Relaxed structures from a DFT study of Cl on Te's site in free-standing monolayer 2H-WTe2

They can include metastable forms and reference structures, such as a clean host or a free molecule. Learned potentials proposed many of the starting structures, and made any amorphous part.

A slab (ClTe71W36, net moment 1 μB), relaxed in HSE06:
108
Lattice="21.1208 0 0 -10.5604 18.2912 0 0 0 20" pbc="T T F"
Te 0.002 2.033 8.144
Te 3.522 2.044 8.222
Te 17.598 2.043 8.23
Te -1.772 5.081 8.236
Te 1.771 5.076 8.224
Te -8.807 17.265 8.237
Te 5.28 17.275 8.249
Te 8.808 17.266 8.229
Te 7.04 2.035 8.258
Te 10.559 2.034 8.263
Te 14.081 2.037 8.263
Te 5.284 5.083 8.261
Te 8.802 5.083 8.262
Te 12.318 5.083 8.263
Te 15.835 5.086 8.252
Te -3.525 8.131 8.254
Te -0.001 8.131 8.252
Te 3.522 8.128 8.258
Te 7.043 8.13 8.262
Te 10.559 8.129 8.266
Te 14.078 8.13 8.265
Te -5.281 11.177 8.263
Te -1.761 11.179 8.257
Te 1.761 11.178 8.257
Te 5.281 11.176 8.264
Te 8.801 11.174 8.262
Te 12.319 11.175 8.265
Te -7.041 14.222 8.254
Te -3.52 14.226 8.258
Te 0 14.227 8.26
Te 3.519 14.225 8.257
Te 7.044 14.224 8.263
Te 10.562 14.218 8.252
Te -5.28 17.274 8.252
Te -1.759 17.276 8.257
Te 1.759 17.275 8.257
W -0.004 0.035 9.992
W 3.502 0.025 10.024
W 7.037 0.002 10.048
W 17.623 0.012 10.024
W -1.731 3.029 9.992
W 1.737 3.035 9.992
W 5.261 3.041 10.046
W 15.858 3.058 10.047
W 0.012 6.07 10.024
W 3.505 6.085 10.046
W 17.598 6.094 10.046
W -1.765 9.141 10.048
W 1.76 9.143 10.048
W -5.287 15.241 10.048
W 5.279 15.248 10.048
W 12.317 15.241 10.046
W 8.816 15.253 10.046
W 3.525 18.288 10.048
W 10.56 -0.001 10.054
W 8.796 3.052 10.056
W 12.32 3.053 10.056
W 7.043 6.099 10.057
W 10.559 6.097 10.06
W 14.082 6.094 10.057
W -5.278 9.143 10.056
W 5.281 9.139 10.056
W 8.799 9.145 10.06
W 12.318 9.144 10.06
W -7.042 12.198 10.056
W -3.518 12.195 10.054
W 0.001 12.19 10.052
W 3.519 12.194 10.054
W 7.044 12.19 10.056
W 10.558 12.196 10.056
W -1.763 15.246 10.052
W 1.763 15.244 10.052
Cl 0.004 2.036 11.436
Te 3.479 2.038 11.825
Te 7.028 2.032 11.843
Te 10.559 2.032 11.848
Te 14.093 2.033 11.838
Te 17.641 2.037 11.818
Te -1.746 5.047 11.81
Te 1.744 5.043 11.824
Te 5.273 5.077 11.839
Te 15.847 5.081 11.848
Te -3.516 8.123 11.847
Te -0.001 8.106 11.828
Te 3.514 8.119 11.843
Te -5.279 11.179 11.848
Te -1.759 11.173 11.846
Te 1.759 11.173 11.847
Te 5.279 11.177 11.848
Te -7.044 14.234 11.847
Te -3.524 14.23 11.846
Te 0 14.227 11.844
Te 3.523 14.23 11.847
Te 7.047 14.236 11.837
Te 10.563 14.231 11.848
Te -8.824 17.305 11.809
Te -5.301 17.286 11.828
Te -1.765 17.277 11.847
Te 1.764 17.276 11.846
Te 5.302 17.288 11.831
Te 8.824 17.307 11.819
Te 8.798 5.08 11.855
Te 12.322 5.08 11.853
Te 7.038 8.128 11.855
Te 10.559 8.129 11.856
Te 14.082 8.128 11.851
Te 8.8 11.179 11.854
Te 12.32 11.18 11.851

A slab (ClTe71W36, charge -1), relaxed in r2SCAN+rVV10:
108
Lattice="21.2283 0 0 -10.6142 18.3843 0 0 0 20" pbc="T T F"
Te 0 2.044 7.98
Te 5.328 5.119 8.346
Te 15.903 5.119 8.347
Te 0.001 8.145 8.346
Te 10.615 14.277 8.347
Te -5.33 17.378 8.346
Te 5.332 17.377 8.346
Te 7.071 2.046 8.38
Te 10.616 2.047 8.376
Te 14.16 2.045 8.381
Te 3.494 2.102 8.419
Te 17.736 2.101 8.419
Te -1.795 5.04 8.418
Te 1.799 5.039 8.42
Te 8.848 5.107 8.406
Te 12.383 5.107 8.406
Te -3.535 8.165 8.381
Te 3.538 8.166 8.38
Te 7.078 8.174 8.406
Te 10.616 8.172 8.379
Te 14.154 8.174 8.406
Te -5.309 11.234 8.376
Te -1.768 11.225 8.396
Te 1.771 11.225 8.396
Te 5.311 11.234 8.376
Te 8.845 11.235 8.406
Te 12.386 11.235 8.406
Te -7.08 14.304 8.38
Te -3.546 14.305 8.396
Te 0.001 14.3 8.365
Te 3.549 14.305 8.397
Te 7.082 14.304 8.38
Te -8.917 17.373 8.42
Te -1.777 17.369 8.396
Te 1.78 17.369 8.396
Te 8.92 17.373 8.421
W 3.535 0.004 10.149
W 17.696 0.004 10.149
W 0.003 0.357 10.113
W -1.464 2.89 10.113
W 1.464 2.887 10.112
W 0.001 6.124 10.149
W 10.616 0.021 10.182
W 8.851 3.044 10.187
W 12.38 3.044 10.187
W 5.348 3.134 10.177
W 15.885 3.133 10.177
W 3.618 6.129 10.177
W 7.055 6.116 10.19
W 10.616 6.149 10.194
W 14.176 6.116 10.19
W 17.614 6.128 10.177
W -5.29 9.208 10.188
W -1.743 9.157 10.176
W 1.746 9.156 10.175
W 5.292 9.208 10.187
W 8.864 9.183 10.194
W 12.367 9.183 10.194
W -3.554 12.247 10.182
W 3.557 12.247 10.182
W -7.054 12.264 10.188
W 0.001 12.274 10.179
W 7.056 12.264 10.188
W 10.615 12.283 10.19
W -1.753 15.313 10.179
W 1.756 15.313 10.179
W 8.886 15.252 10.177
W 12.345 15.252 10.177
W -5.326 15.361 10.176
W 5.329 15.361 10.176
W -3.581 18.382 10.175
W 3.584 18.382 10.176
Te 3.455 2.085 11.895
Te 17.776 2.084 11.896
Te -1.76 5.014 11.895
Te 1.764 5.014 11.894
Te -8.922 17.416 11.895
Te 8.925 17.416 11.894
Cl 0 2.044 11.988
Te 7.059 2.039 11.981
Te 10.615 2.041 11.996
Te 14.172 2.038 11.981
Te 5.316 5.112 12.019
Te 8.844 5.101 11.976
Te 12.387 5.101 11.977
Te 15.916 5.112 12.02
Te 0.002 8.119 11.986
Te -3.523 8.159 11.981
Te 3.526 8.159 11.981
Te 7.071 8.173 11.976
Te 10.616 8.172 12.011
Te 14.16 8.173 11.977
Te -5.304 11.237 11.996
Te -1.764 11.22 11.962
Te 1.767 11.22 11.962
Te 5.306 11.237 11.996
Te 8.842 11.241 11.976
Te 12.389 11.241 11.976
Te -7.08 14.318 11.981
Te -3.549 14.311 11.961
Te 0.001 14.3 11.992
Te 3.552 14.31 11.961
Te 7.082 14.318 11.982
Te 10.616 14.291 12.02
Te -5.352 17.391 11.986
Te -1.783 17.369 11.962
Te 1.785 17.369 11.962
Te 5.354 17.39 11.987

A slab (ClTe71W36, charge -1), relaxed in r2SCAN+rVV10:
108
Lattice="21.2283 0 0 -10.6142 18.3843 0 0 0 20" pbc="T T F"
Te 3.615 2.079 7.939
Te 0.028 2.112 8.144
Te 14.151 2.046 8.228
Te 17.688 2.054 8.197
Te -1.808 5.114 8.174
Te 5.301 5.087 8.244
Te 8.842 5.105 8.214
Te 15.906 5.108 8.247
Te 0 8.173 8.204
Te 3.531 8.159 8.199
Te 14.144 8.169 8.227
Te -1.768 11.232 8.218
Te 5.309 11.232 8.243
Te 8.844 11.233 8.233
Te -7.078 14.278 8.201
Te -3.527 14.29 8.224
Te 3.544 14.3 8.222
Te 10.608 14.303 8.22
Te -1.78 17.36 8.209
Te 1.769 17.364 8.247
Te 5.324 17.371 8.242
Te 8.903 17.389 8.211
Te 10.607 2.035 8.252
Te 7.058 2.053 8.272
Te 1.751 5.03 8.309
Te 12.369 5.105 8.257
Te -3.539 8.173 8.257
Te 7.064 8.162 8.266
Te 10.605 8.166 8.25
Te -5.303 11.232 8.254
Te 1.773 11.226 8.258
Te 12.376 11.233 8.268
Te -0.001 14.302 8.251
Te 7.088 14.306 8.252
Te -8.814 17.358 8.257
Te -5.369 17.366 8.308
W 14.16 0.018 10.032
W 17.744 0.025 10.009
W 0.013 0.097 9.98
W 3.476 0.314 9.995
W 2.017 2.78 9.953
W 5.147 2.991 10.026
W 12.393 3.049 10.041
W 15.929 3.043 10.03
W 8.854 3.106 10.04
W 19.425 3.108 9.974
W -3.524 6.101 10.03
W 7.099 6.09 10.04
W 10.579 6.118 10.045
W 14.141 6.146 10.042
W -0.12 6.15 10.003
W 3.565 6.158 10.02
W 1.779 9.144 10.026
W -1.738 9.209 10.029
W 5.259 9.182 10.037
W 8.847 9.206 10.044
W 12.388 9.165 10.045
W 15.897 9.179 10.039
W -0.022 12.244 10.033
W 7.087 12.246 10.04
W -7.069 12.282 10.039
W -3.506 12.254 10.036
W 3.552 12.275 10.036
W 10.583 12.278 10.041
W -5.32 15.22 10.029
W 12.396 15.234 10.029
W -1.783 15.344 10.034
W 1.792 15.313 10.035
W 5.301 15.32 10.032
W 8.872 15.355 10.032
W -3.508 18.374 10.029
W -0.028 18.361 10.037
Cl 0.011 2.11 11.43
Te 1.732 4.98 11.668
Te -5.392 17.382 11.727
Te 7.041 2.049 11.792
Te 10.606 2.031 11.827
Te 14.164 2.042 11.842
Te 17.731 2.048 11.818
Te -1.779 5.08 11.84
Te 5.284 5.076 11.811
Te 12.373 5.102 11.829
Te 15.918 5.1 11.821
Te 0.001 8.148 11.834
Te -3.528 8.166 11.81
Te 7.057 8.16 11.815
Te 10.605 8.166 11.841
Te -5.3 11.234 11.823
Te -1.765 11.227 11.848
Te 1.77 11.218 11.807
Te 5.305 11.231 11.832
Te 12.378 11.239 11.816
Te -3.531 14.295 11.842
Te -0.002 14.301 11.817
Te 3.546 14.303 11.847
Te 7.09 14.316 11.817
Te 10.61 14.316 11.848
Te -8.82 17.396 11.753
Te 1.773 17.364 11.823
Te 5.344 17.382 11.807
Te 8.916 17.428 11.809
Te 8.836 5.102 11.871
Te 3.52 8.145 11.857
Te 14.149 8.168 11.858
Te 8.843 11.238 11.851
Te -7.078 14.291 11.863
Te -1.788 17.361 11.858
Te 3.552 2.056 12.061

A slab (ClTe71W36, charge -1), relaxed in r2SCAN+rVV10:
108
Lattice="21.2283 0 0 -10.6142 18.3843 0 0 0 20" pbc="T T F"
Te 1.848 5.158 7.941
Te 0.084 2.032 8.146
Te 7.069 2.044 8.199
Te 10.62 2.047 8.242
Te 17.749 2.082 8.21
Te 5.294 5.111 8.241
Te 12.388 5.108 8.232
Te 15.928 5.102 8.223
Te -3.549 8.18 8.202
Te 7.08 8.171 8.214
Te 10.613 8.168 8.249
Te -1.763 11.249 8.225
Te 1.769 11.228 8.208
Te 12.385 11.23 8.226
Te -3.531 14.302 8.217
Te 3.546 14.299 8.247
Te 7.086 14.298 8.226
Te 10.615 14.287 8.247
Te -8.85 17.327 8.172
Te -5.297 17.362 8.203
Te 1.78 17.368 8.22
Te 5.329 17.376 8.242
Te 8.86 17.357 8.193
Te 3.472 2.065 8.309
Te 14.17 2.051 8.251
Te -1.749 5.134 8.253
Te 8.837 5.103 8.27
Te -0.019 8.115 8.309
Te 3.546 8.152 8.276
Te 14.153 8.168 8.267
Te -5.299 11.241 8.253
Te 5.304 11.235 8.251
Te 8.843 11.225 8.258
Te -7.066 14.299 8.258
Te 0.009 14.297 8.25
Te -1.768 17.372 8.259
W 7.045 0.034 10.026
W 10.647 0.005 10.035
W 17.746 0.037 10.007
W -1.671 3.027 9.979
W 8.82 3.026 10.037
W 5.355 3.077 10.021
W 12.386 3.081 10.039
W 15.97 3.07 10.031
W 1.659 3.423 9.953
W 0.245 5.918 9.995
W 3.408 6.025 10.027
W 10.636 6.125 10.044
W 14.16 6.094 10.04
W 7.056 6.169 10.04
W 17.635 6.182 10.029
W -5.274 9.187 10.039
W -1.851 9.23 10.029
W 1.78 9.227 10.03
W 5.357 9.184 10.041
W 8.826 9.167 10.045
W 12.369 9.213 10.045
W 0.023 12.234 10.034
W 3.511 12.244 10.037
W 10.632 12.239 10.041
W 14.136 12.241 10.039
W -3.516 12.287 10.036
W 7.074 12.275 10.04
W -8.855 15.349 10.029
W -5.267 15.34 10.029
W -1.782 15.306 10.033
W 1.781 15.345 10.034
W 5.335 15.32 10.031
W 8.837 15.341 10.029
W -7.109 18.266 10.002
W 10.641 18.331 9.972
W 3.54 18.38 10.031
Cl 0.076 2.021 11.426
Te 3.418 2.072 11.668
Te -0.017 8.087 11.728
Te 10.618 2.044 11.832
Te 14.18 2.047 11.816
Te 17.788 2.073 11.807
Te -1.72 5.109 11.756
Te 5.276 5.102 11.816
Te 8.832 5.097 11.812
Te 15.941 5.097 11.845
Te 3.534 8.139 11.79
Te 10.613 8.167 11.841
Te 14.159 8.167 11.816
Te -5.296 11.243 11.823
Te -1.761 11.243 11.841
Te 5.301 11.237 11.829
Te 8.843 11.23 11.828
Te -7.067 14.311 11.807
Te -3.535 14.308 11.849
Te 0.009 14.297 11.817
Te 3.548 14.304 11.821
Te 7.089 14.312 11.841
Te 10.614 14.302 11.819
Te -8.865 17.369 11.839
Te -5.319 17.376 11.835
Te -1.776 17.374 11.804
Te 1.784 17.369 11.847
Te 5.349 17.388 11.804
Te 8.876 17.398 11.817
Te 7.052 2.041 11.858
Te 12.392 5.104 11.852
Te -3.538 8.173 11.863
Te 7.075 8.167 11.872
Te 1.766 11.222 11.86
Te 12.386 11.236 11.858
Te 1.798 5.114 12.059

A slab (ClTe71W36, charge -1, net moment 2 μB), relaxed in r2SCAN+rVV10:
108
Lattice="21.2283 0 0 -10.6142 18.3843 0 0 0 20" pbc="T T F"
Te 0.029 2.066 8.029
Te 7.072 2.037 8.342
Te 10.612 2.043 8.345
Te 14.15 2.04 8.332
Te 1.781 5.087 8.339
Te 5.303 5.104 8.338
Te 15.907 5.118 8.325
Te -3.541 8.183 8.326
Te -0.003 8.168 8.32
Te 3.533 8.171 8.342
Te 10.61 8.166 8.345
Te -5.312 11.231 8.348
Te 5.307 11.232 8.345
Te -7.068 14.289 8.324
Te 0.003 14.302 8.331
Te 7.073 14.295 8.33
Te 10.616 14.271 8.317
Te -5.317 17.364 8.318
Te 5.333 17.378 8.316
Te 3.512 2.07 8.351
Te 17.738 2.108 8.388
Te -1.804 5.092 8.363
Te 8.841 5.101 8.366
Te 12.377 5.1 8.366
Te 7.071 8.167 8.365
Te 14.149 8.169 8.368
Te -1.768 11.233 8.356
Te 1.77 11.236 8.352
Te 8.838 11.23 8.366
Te 12.383 11.23 8.368
Te -3.543 14.303 8.358
Te 3.55 14.307 8.359
Te -8.891 17.339 8.377
Te -1.771 17.364 8.353
Te 1.781 17.369 8.359
Te 8.924 17.362 8.389
W 10.614 0.012 10.145
W 14.191 0.007 10.139
W 17.704 0.004 10.112
W 0.045 0.297 10.075
W -1.489 2.984 10.074
W 1.581 2.982 10.072
W 8.841 3.044 10.15
W 12.383 3.04 10.15
W 5.319 3.076 10.14
W 15.867 3.107 10.139
W 0.001 6.13 10.109
W 3.552 6.131 10.14
W 17.626 6.168 10.139
W -5.285 9.193 10.149
W -1.767 9.169 10.138
W 1.757 9.178 10.138
W 5.29 9.195 10.15
W -7.063 12.273 10.149
W -3.548 12.251 10.145
W 0.003 12.274 10.142
W 3.548 12.25 10.145
W 7.056 12.268 10.15
W 8.862 15.236 10.139
W 12.378 15.226 10.139
W -5.332 15.338 10.138
W -1.753 15.315 10.142
W 1.758 15.315 10.142
W 5.335 15.351 10.139
W -7.076 18.381 10.11
W -3.563 18.38 10.139
W 7.056 6.115 10.152
W 10.61 6.139 10.156
W 14.162 6.114 10.152
W 8.854 9.179 10.155
W 12.364 9.179 10.155
W 10.609 12.27 10.152
Cl 0.033 2.068 11.797
Te 17.783 2.096 11.842
Te 8.934 17.405 11.844
Te 7.06 2.031 11.945
Te 3.464 2.058 11.874
Te -1.769 5.064 11.87
Te 1.745 5.054 11.888
Te 8.837 5.097 11.941
Te 12.381 5.096 11.94
Te -0.003 8.14 11.936
Te 3.521 8.164 11.944
Te 7.065 8.166 11.941
Te 14.156 8.168 11.937
Te -5.308 11.233 11.948
Te -1.765 11.227 11.927
Te 1.766 11.23 11.932
Te 8.836 11.235 11.939
Te 12.385 11.236 11.937
Te -3.546 14.308 11.925
Te 3.553 14.312 11.925
Te -8.898 17.382 11.857
Te -5.34 17.378 11.94
Te -1.778 17.364 11.931
Te 1.787 17.369 11.926
Te 5.356 17.39 11.943
Te 10.612 2.038 11.953
Te 14.163 2.034 11.955
Te 5.291 5.097 11.953
Te 15.919 5.111 11.964
Te -3.528 8.175 11.959
Te 10.61 8.167 11.967
Te 5.303 11.234 11.952
Te -7.069 14.303 11.961
Te 0.003 14.301 11.953
Te 7.075 14.309 11.956
Te 10.616 14.284 11.971

A slab (ClTe71W36, charge -1, net moment 2 μB), relaxed in HSE06:
108
Lattice="21.1208 0 0 -10.5604 18.2912 0 0 0 20" pbc="T T F"
Te 0.062 2.07 8.047
Te 3.516 2.045 8.318
Te 7.034 2.026 8.336
Te 10.555 2.031 8.32
Te 14.074 2.032 8.314
Te 1.769 5.074 8.319
Te 5.276 5.079 8.311
Te 8.792 5.077 8.345
Te 15.812 5.1 8.299
Te -3.53 8.15 8.305
Te -0.007 8.132 8.298
Te 3.511 8.129 8.337
Te 7.032 8.125 8.344
Te 10.553 8.125 8.322
Te -5.285 11.175 8.322
Te -1.761 11.175 8.344
Te 1.759 11.182 8.333
Te 5.276 11.175 8.321
Te -7.029 14.208 8.304
Te -3.524 14.228 8.343
Te 0.002 14.229 8.311
Te 3.533 14.236 8.346
Te 7.036 14.222 8.315
Te 10.561 14.19 8.297
Te -5.285 17.269 8.297
Te -1.759 17.274 8.332
Te 1.774 17.283 8.346
Te 5.312 17.295 8.296
Te 17.645 2.11 8.386
Te -1.81 5.074 8.369
Te 12.307 5.074 8.351
Te 14.075 8.132 8.352
Te 8.788 11.17 8.351
Te 12.32 11.172 8.351
Te -8.837 17.235 8.371
Te 8.888 17.274 8.384
W 3.539 -0.002 10.094
W 10.554 0.017 10.125
W 14.126 0.007 10.12
W 17.61 0.004 10.097
W 0.063 0.29 10.062
W -1.476 2.967 10.062
W 1.651 2.988 10.062
W 8.803 3.033 10.128
W 12.309 3.018 10.129
W 5.274 3.069 10.12
W 15.767 3.113 10.121
W 0.008 6.117 10.095
W 3.535 6.084 10.121
W 7.013 6.082 10.13
W 10.546 6.112 10.133
W 14.085 6.085 10.131
W 17.499 6.155 10.121
W -1.758 9.118 10.12
W 1.733 9.139 10.12
W 8.806 9.126 10.133
W 12.295 9.131 10.134
W -5.26 9.16 10.129
W 5.268 9.156 10.129
W -7.018 12.204 10.129
W -3.538 12.185 10.125
W 0.005 12.215 10.123
W 3.531 12.183 10.126
W 7.008 12.201 10.129
W 10.553 12.205 10.131
W 8.822 15.147 10.12
W 12.316 15.122 10.12
W -1.741 15.239 10.122
W 1.746 15.235 10.123
W -5.306 15.26 10.119
W 5.308 15.281 10.12
W -3.542 18.272 10.118
Cl 0.074 2.077 11.729
Te 17.684 2.097 11.815
Te -1.778 5.05 11.833
Te -8.841 17.275 11.828
Te 8.896 17.314 11.817
Te 3.473 2.034 11.872
Te 7.024 2.02 11.909
Te 10.554 2.027 11.936
Te 14.084 2.026 11.934
Te 1.738 5.042 11.873
Te 5.266 5.073 11.938
Te 8.788 5.073 11.917
Te 12.31 5.071 11.912
Te -3.519 8.143 11.942
Te -0.007 8.107 11.924
Te 3.501 8.123 11.91
Te 7.027 8.124 11.918
Te 10.553 8.125 11.946
Te 14.079 8.131 11.912
Te -5.282 11.178 11.934
Te -1.758 11.171 11.902
Te 1.756 11.177 11.913
Te 5.272 11.177 11.936
Te 8.786 11.175 11.912
Te 12.321 11.177 11.912
Te -7.03 14.221 11.942
Te -3.528 14.234 11.901
Te 0.002 14.229 11.934
Te 3.535 14.241 11.9
Te 7.037 14.234 11.933
Te -5.306 17.282 11.923
Te -1.766 17.274 11.912
Te 1.778 17.283 11.9
Te 5.331 17.306 11.928
Te 15.82 5.095 11.952
Te 10.561 14.201 11.953

A slab (ClTe71W36, charge -1), relaxed in HSE06:
108
Lattice="21.1208 0 0 -10.5604 18.2912 0 0 0 20" pbc="T T F"
Te 0.004 2.034 7.985
Te 5.306 5.096 8.343
Te 15.82 5.096 8.342
Te 0.003 8.104 8.341
Te 10.563 14.202 8.342
Te -5.3 17.29 8.341
Te 5.306 17.29 8.341
Te 7.037 2.037 8.38
Te 10.563 2.037 8.371
Te 14.09 2.037 8.379
Te 3.479 2.093 8.421
Te 17.648 2.093 8.421
Te -1.787 5.014 8.422
Te 1.792 5.014 8.421
Te 8.806 5.082 8.403
Te 12.32 5.082 8.403
Te -3.517 8.125 8.379
Te 3.522 8.124 8.38
Te 7.043 8.134 8.403
Te 10.563 8.132 8.374
Te 14.083 8.135 8.403
Te -5.28 11.178 8.371
Te -1.757 11.169 8.395
Te 1.764 11.169 8.394
Te 5.286 11.178 8.371
Te 8.801 11.179 8.403
Te 12.325 11.179 8.403
Te -7.043 14.232 8.38
Te -3.527 14.233 8.394
Te 0.003 14.228 8.361
Te 3.533 14.233 8.395
Te 7.049 14.233 8.379
Te -8.87 17.285 8.42
Te -1.766 17.283 8.394
Te 1.772 17.283 8.394
Te 8.877 17.286 8.42
W 3.524 0.001 10.145
W 17.603 0.001 10.146
W 0.005 0.353 10.112
W -1.451 2.874 10.113
W 1.459 2.873 10.112
W 0.003 6.1 10.146
W 10.563 0.024 10.177
W 8.811 3.029 10.182
W 12.316 3.029 10.182
W 5.323 3.125 10.172
W 15.803 3.125 10.173
W 3.607 6.096 10.173
W 7.023 6.087 10.185
W 10.563 6.121 10.188
W 14.104 6.087 10.185
W 17.518 6.098 10.172
W -1.73 9.109 10.171
W 1.736 9.11 10.171
W 8.821 9.137 10.188
W 12.304 9.137 10.188
W -5.262 9.165 10.182
W 5.268 9.165 10.182
W -7.015 12.2 10.182
W -3.537 12.185 10.177
W 0.003 12.214 10.173
W 3.543 12.185 10.177
W 7.02 12.201 10.182
W 10.563 12.22 10.185
W -1.741 15.235 10.173
W 1.747 15.235 10.173
W 8.848 15.173 10.172
W 12.279 15.173 10.172
W -5.296 15.287 10.17
W 5.303 15.287 10.171
W -3.563 18.288 10.171
W 3.569 18.289 10.171
Te 3.443 2.074 11.887
Te 17.685 2.075 11.886
Te -1.753 4.992 11.886
Te 1.758 4.991 11.887
Te -8.873 17.326 11.887
Te 8.88 17.327 11.887
Cl 0.004 2.032 11.976
Te 7.026 2.03 11.971
Te 10.563 2.032 11.99
Te 14.101 2.03 11.972
Te 5.295 5.089 12.015
Te 8.802 5.077 11.968
Te 12.324 5.077 11.968
Te 15.831 5.09 12.015
Te -3.505 8.119 11.972
Te 0.003 8.08 11.983
Te 3.51 8.118 11.972
Te 7.037 8.134 11.968
Te 10.563 8.132 12.003
Te 14.089 8.134 11.968
Te -5.275 11.181 11.99
Te -1.754 11.164 11.952
Te 1.76 11.164 11.953
Te 5.281 11.181 11.99
Te 8.798 11.184 11.968
Te 12.328 11.184 11.968
Te -7.042 14.246 11.971
Te -3.529 14.239 11.952
Te 0.003 14.228 11.986
Te 3.535 14.239 11.953
Te 7.048 14.246 11.971
Te 10.563 14.215 12.015
Te -5.321 17.302 11.982
Te -1.772 17.282 11.953
Te 1.778 17.282 11.953
Te 5.327 17.302 11.983

A slab (ClTe71W36, charge -2, net moment 1 μB), relaxed in r2SCAN+rVV10:
108
Lattice="21.2283 0 0 -10.6142 18.3843 0 0 0 20" pbc="T T F"
Te 3.588 2.052 7.895
Te 10.617 2.029 8.231
Te 14.156 2.041 8.237
Te 17.687 2.043 8.181
Te 0.045 2.111 8.16
Te -1.792 5.102 8.203
Te 8.85 5.108 8.218
Te 3.534 8.147 8.216
Te 0.004 8.177 8.194
Te 7.067 8.165 8.246
Te 14.15 8.163 8.228
Te -1.764 11.231 8.226
Te 8.848 11.228 8.245
Te -7.076 14.271 8.205
Te -3.525 14.291 8.222
Te 3.544 14.299 8.221
Te 10.609 14.295 8.213
Te -1.785 17.367 8.214
Te 5.328 17.367 8.247
Te 8.905 17.387 8.218
Te 7.038 2.083 8.314
Te 1.748 5.036 8.3
Te 5.317 5.081 8.254
Te 12.376 5.096 8.261
Te 15.912 5.099 8.252
Te -3.532 8.169 8.261
Te 10.61 8.162 8.256
Te -5.298 11.229 8.256
Te 1.775 11.224 8.261
Te 5.309 11.227 8.25
Te 12.381 11.228 8.267
Te -0.002 14.303 8.251
Te 7.092 14.307 8.257
Te -8.811 17.345 8.259
Te -5.377 17.362 8.31
Te 1.765 17.363 8.253
W 14.162 0.01 10.033
W 17.744 0.034 10.01
W 0.025 0.083 9.98
W 3.462 0.32 9.996
W 2.06 2.796 9.956
W 5.035 2.977 10.023
W 12.383 3.034 10.042
W 15.949 3.028 10.033
W 8.912 3.108 10.042
W 19.407 3.061 9.977
W 3.563 6.135 10.022
W 7.126 6.127 10.04
W 10.59 6.113 10.046
W 14.146 6.141 10.043
W 17.701 6.1 10.033
W -0.093 6.178 10.008
W 1.765 9.144 10.029
W -1.724 9.202 10.032
W 5.283 9.172 10.038
W 8.833 9.189 10.045
W 12.397 9.164 10.045
W 15.9 9.176 10.041
W -0.017 12.249 10.035
W 7.086 12.248 10.04
W -7.066 12.274 10.039
W -3.506 12.26 10.037
W 3.55 12.279 10.037
W 10.595 12.282 10.041
W -5.316 15.214 10.03
W 12.387 15.216 10.029
W -1.784 15.342 10.034
W 1.791 15.308 10.035
W 5.296 15.316 10.033
W 8.886 15.347 10.033
W -3.522 18.366 10.029
W -0.03 18.378 10.038
Cl 0.023 2.106 11.423
Te 1.727 4.983 11.685
Te -5.4 17.378 11.727
Te 14.168 2.037 11.835
Te 17.73 2.034 11.84
Te 7.021 2.078 11.751
Te -1.767 5.068 11.816
Te 5.301 5.069 11.801
Te 12.38 5.093 11.827
Te 15.923 5.091 11.82
Te 3.525 8.133 11.844
Te -3.522 8.163 11.809
Te 7.06 8.162 11.837
Te 10.61 8.163 11.835
Te -5.295 11.231 11.822
Te -1.761 11.227 11.843
Te 1.773 11.217 11.807
Te 5.305 11.227 11.827
Te 8.846 11.232 11.84
Te 12.382 11.234 11.818
Te -3.529 14.297 11.846
Te -0.003 14.303 11.819
Te 3.546 14.302 11.849
Te 7.093 14.317 11.814
Te -8.818 17.38 11.752
Te 1.769 17.362 11.818
Te 5.348 17.377 11.804
Te 8.919 17.425 11.805
Te 10.616 2.025 11.851
Te 8.844 5.105 11.868
Te 0.006 8.155 11.852
Te 14.155 8.162 11.859
Te -7.077 14.285 11.86
Te 10.612 14.308 11.857
Te -1.794 17.368 11.853
Te 3.518 2.033 12.105
